Relaxed surfaces of Hf2Si3Ge (Amm2)

Miller indices refer to the conventional cell with roughly a = 3.7 Å, b = 3.7 Å, c = 14.7 Å. A slab's termination, or an adsorbate's site, needn't be the most stable one. Unless it was free, the lattice is the bulk crystal's, which may come from another functional.

A (102) slab (3 Ge, 6 Hf and 9 Si atoms), relaxed in r2SCAN with the first 9 atoms held:
18
Lattice="3.6849 0 0 1.8424 8.2431 0 0 0 23.9409" pbc="T T F"
Si 3.685 6.241 6.268
Si 3.685 2.441 6.665
Hf 1.842 8.053 7.331
Hf 1.842 4.488 7.562
Si 1.842 1.745 8.177
Ge 3.685 6.49 8.639
Si 3.685 4.218 9.531
Si 3.685 0.879 9.918
Hf 1.842 6.427 10.626
Hf 1.842 2.767 10.892
Si 1.842 0.088 11.529
Ge 3.685 4.964 11.966
Si 3.685 2.726 12.898
Si 1.842 7.446 13.283
Hf 1.842 4.703 13.96
Hf 1.842 1.138 14.099
Si 3.685 6.766 14.807
Ge 3.685 2.936 15.295

A (102) slab with H added as an adsorbate (6 Ge, 1 H, 12 Hf and 18 Si atoms), relaxed in r2SCAN with the first 18 atoms held:
37
Lattice="7.3698 0 0 1.8424 8.2431 0 0 0 23.9409" pbc="T T F"
Si 3.685 6.241 6.268
Si 7.37 6.241 6.268
Si 3.685 2.441 6.665
Si 7.37 2.441 6.665
Hf 1.842 8.053 7.331
Hf 5.527 8.053 7.331
Hf 1.842 4.488 7.562
Hf 5.527 4.488 7.562
Si 1.842 1.745 8.177
Si 5.527 1.745 8.177
Ge 3.685 6.49 8.639
Ge 7.37 6.49 8.639
Si 3.685 4.218 9.531
Si 7.37 4.218 9.531
Si 3.685 0.879 9.918
Si 7.37 0.879 9.918
Hf 1.842 6.427 10.626
Hf 5.527 6.427 10.626
Hf 1.843 2.778 10.893
Hf 5.525 2.779 10.895
Si 1.843 0.101 11.505
Si 5.527 0.103 11.514
Ge 3.684 4.936 11.955
Ge 7.369 4.936 11.953
Si 3.685 2.712 12.899
Si 7.367 2.696 12.892
Si 1.804 7.446 13.264
Si 5.56 7.444 13.27
Hf 1.844 1.131 14.047
Hf 1.818 4.681 13.958
Hf 5.545 4.678 13.961
Hf 5.527 1.13 14.088
Si 3.683 6.672 14.642
Si 7.375 6.753 14.829
Ge 3.677 2.92 15.298
Ge 7.379 2.924 15.294
H 3.682 7.789 15.72

A (102) slab with H added as an adsorbate (6 Ge, 1 H, 12 Hf and 18 Si atoms), relaxed in r2SCAN with the first 18 atoms held:
37
Lattice="7.3698 0 0 1.8424 8.2431 0 0 0 23.9409" pbc="T T F"
Ge 3.685 2.933 6.175
Ge 7.37 2.933 6.175
Si 3.685 6.742 6.636
Si 7.37 6.742 6.636
Hf 1.842 1.119 7.342
Hf 5.527 1.119 7.342
Hf 1.842 4.684 7.52
Hf 5.527 4.684 7.52
Si 1.842 7.425 8.158
Si 5.527 7.425 8.158
Si 3.685 2.682 8.571
Si 7.37 2.682 8.571
Ge 3.685 4.897 9.531
Ge 7.37 4.897 9.531
Si 1.842 0.058 9.886
Si 5.527 0.058 9.886
Hf 1.842 2.753 10.593
Hf 5.527 2.753 10.593
Hf 1.845 6.398 10.843
Hf 5.526 6.399 10.842
Si 3.684 0.837 11.486
Si 7.37 0.835 11.49
Si 3.685 4.196 11.96
Si 7.371 4.178 11.969
Ge 3.685 6.475 12.823
Ge 7.372 6.481 12.815
Si 1.812 1.731 13.246
Si 5.565 1.729 13.241
Hf 1.829 4.499 13.929
Hf 5.547 4.496 13.923
Hf 1.841 8.049 14.096
Hf 5.528 8.048 14.066
Si 3.686 2.518 14.614
Si 7.366 2.435 14.803
Si 3.693 6.265 15.201
Si 7.362 6.256 15.194
H 3.688 1.393 15.692

A (102) slab with H added as an adsorbate (6 Ge, 1 H, 12 Hf and 18 Si atoms), relaxed in r2SCAN with the first 18 atoms held:
37
Lattice="7.3698 0 0 1.8424 8.2431 0 0 0 23.9409" pbc="T T F"
Si 3.685 6.241 6.268
Si 7.37 6.241 6.268
Si 3.685 2.441 6.665
Si 7.37 2.441 6.665
Hf 1.842 8.053 7.331
Hf 5.527 8.053 7.331
Hf 1.842 4.488 7.562
Hf 5.527 4.488 7.562
Si 1.842 1.745 8.177
Si 5.527 1.745 8.177
Ge 3.685 6.49 8.639
Ge 7.37 6.49 8.639
Si 3.685 4.218 9.531
Si 7.37 4.218 9.531
Si 3.685 0.879 9.918
Si 7.37 0.879 9.918
Hf 1.842 6.427 10.626
Hf 5.527 6.427 10.626
Hf 1.84 2.766 10.892
Hf 5.524 2.765 10.901
Si 1.852 0.088 11.543
Si 5.55 0.081 11.55
Ge 3.678 4.954 11.956
Ge 7.369 4.954 11.952
Si 3.679 2.726 12.905
Si 7.359 2.735 12.901
Si 1.846 7.478 13.25
Si 5.47 7.51 13.208
Hf 5.503 4.748 13.947
Hf 1.824 4.754 13.982
Hf 1.824 1.175 14.114
Hf 5.523 1.158 14.109
Si 7.419 6.736 14.796
Si 3.748 6.807 14.791
Ge 3.681 2.973 15.299
Ge 7.327 2.981 15.297
H 8.626 5.996 15.595

A (001) slab with H added as an adsorbate (8 Ge, 1 H, 16 Hf and 24 Si atoms), relaxed in r2SCAN with the first 24 atoms held:
49
Lattice="0 7.3698 0 -7.3232 -3.6849 0 0 0 28.1054" pbc="T T F"
Ge -5.492 0 6.374
Ge -1.831 0 6.374
Ge -5.492 3.685 6.374
Ge -1.831 3.685 6.374
Hf -3.662 -1.842 7.049
Hf -3.662 1.842 7.049
Hf 0 1.842 7.049
Hf 0 5.527 7.049
Si -5.492 -1.842 9.143
Si -3.662 0 9.134
Si 0 0 9.134
Si -5.492 1.842 9.143
Si -1.831 1.842 9.143
Si -3.662 3.685 9.134
Si 0 3.685 9.134
Si -1.831 5.527 9.143
Hf -5.492 0 11.243
Hf -1.831 0 11.243
Hf -5.492 3.685 11.243
Hf -1.831 3.685 11.243
Si -3.662 -1.842 11.97
Si -3.662 1.842 11.97
Si 0 1.842 11.97
Si 0 5.527 11.97
Ge -5.492 -1.839 13.642
Ge -5.492 1.839 13.642
Ge -1.831 1.846 13.642
Ge -1.831 5.524 13.642
Hf -3.656 0 14.395
Hf 0 0 14.385
Hf -3.668 3.685 14.395
Hf 0 3.685 14.398
Si -3.662 -1.842 16.503
Si -5.484 0 16.516
Si -1.829 0 16.515
Si -3.662 1.842 16.503
Si 0 1.845 16.507
Si -5.494 3.685 16.515
Si -1.839 3.685 16.516
Si 0 5.525 16.507
Hf -5.502 -1.852 18.594
Hf -1.821 1.833 18.594
Hf -5.502 1.852 18.594
Hf -1.821 5.537 18.594
Si -3.662 0 19.114
Si -3.662 3.685 19.114
Si 0 3.685 19.138
Si 0 0 19.705
H 0 0 21.21

A (001) slab with H added as an adsorbate (8 Ge, 1 H, 16 Hf and 24 Si atoms), relaxed in r2SCAN with the first 24 atoms held:
49
Lattice="0 7.3698 0 -7.3232 -3.6849 0 0 0 28.1054" pbc="T T F"
Si -3.662 0 6.415
Si 0 0 6.415
Si -3.662 3.685 6.415
Si 0 3.685 6.415
Hf -5.492 -1.842 6.976
Hf -5.492 1.842 6.976
Hf -1.831 1.842 6.976
Hf -1.831 5.527 6.976
Si -3.662 -1.842 9.074
Si -5.492 0 9.065
Si -1.831 0 9.065
Si -3.662 1.842 9.074
Si 0 1.842 9.074
Si -5.492 3.685 9.065
Si -1.831 3.685 9.065
Si 0 5.527 9.074
Hf -3.662 0 11.17
Hf 0 0 11.17
Hf -3.662 3.685 11.17
Hf 0 3.685 11.17
Ge -5.492 -1.842 11.97
Ge -5.492 1.842 11.97
Ge -1.831 1.842 11.97
Ge -1.831 5.527 11.97
Si -3.661 -1.838 13.64
Si -3.661 1.84 13.64
Si -0.001 1.846 13.64
Si -0.001 5.524 13.64
Hf -5.492 0.001 14.333
Hf -1.825 0.001 14.334
Hf -5.492 3.685 14.325
Hf -1.836 3.685 14.334
Si -5.492 -1.84 16.444
Si -5.492 1.841 16.444
Si -1.831 1.843 16.445
Si -1.831 5.528 16.445
Si -7.322 -3.684 16.451
Si -3.655 0 16.453
Si -3.662 3.685 16.451
Si -0.006 3.685 16.453
Hf -7.311 -1.846 18.529
Hf -3.674 -1.846 18.529
Hf -7.311 1.847 18.529
Hf -3.674 1.847 18.529
Ge -5.492 0 19.244
Ge -1.822 0 19.17
Ge -1.839 3.685 19.171
Ge -5.492 3.685 19.703
H -5.491 3.684 21.25

A (001) slab (8 Ge, 16 Hf and 24 Si atoms), relaxed in r2SCAN with the first 24 atoms held:
48
Lattice="0 7.3698 0 -7.3232 -3.6849 0 0 0 28.1054" pbc="T T F"
Ge -5.492 0 6.374
Ge -1.831 0 6.374
Ge -5.492 3.685 6.374
Ge -1.831 3.685 6.374
Hf -3.662 -1.842 7.049
Hf -3.662 1.842 7.049
Hf 0 1.842 7.049
Hf 0 5.527 7.049
Si -5.492 -1.842 9.143
Si -3.662 0 9.134
Si 0 0 9.134
Si -5.492 1.842 9.143
Si -1.831 1.842 9.143
Si -3.662 3.685 9.134
Si 0 3.685 9.134
Si -1.831 5.527 9.143
Hf -5.492 0 11.243
Hf -1.831 0 11.243
Hf -5.492 3.685 11.243
Hf -1.831 3.685 11.243
Si -3.662 -1.842 11.97
Si -3.662 1.842 11.97
Si 0 1.842 11.97
Si 0 5.527 11.97
Ge -5.492 -1.842 13.644
Ge -5.492 1.842 13.644
Ge -1.831 1.843 13.644
Ge -1.831 5.527 13.644
Hf -3.661 0 14.405
Hf 0 0 14.404
Hf -3.662 3.685 14.405
Hf 0 3.685 14.405
Si -3.662 -1.842 16.506
Si -5.497 0 16.513
Si -1.834 0 16.515
Si -3.662 1.842 16.506
Si 0 1.839 16.507
Si -5.489 3.685 16.515
Si -1.826 3.685 16.513
Si 0 5.531 16.507
Hf -5.492 -1.842 18.601
Hf -5.492 1.842 18.601
Hf -1.831 1.843 18.601
Hf -1.831 5.527 18.601
Si 0 3.685 19.145
Si -3.662 0 19.151
Si 0 0 19.153
Si -3.661 3.685 19.151
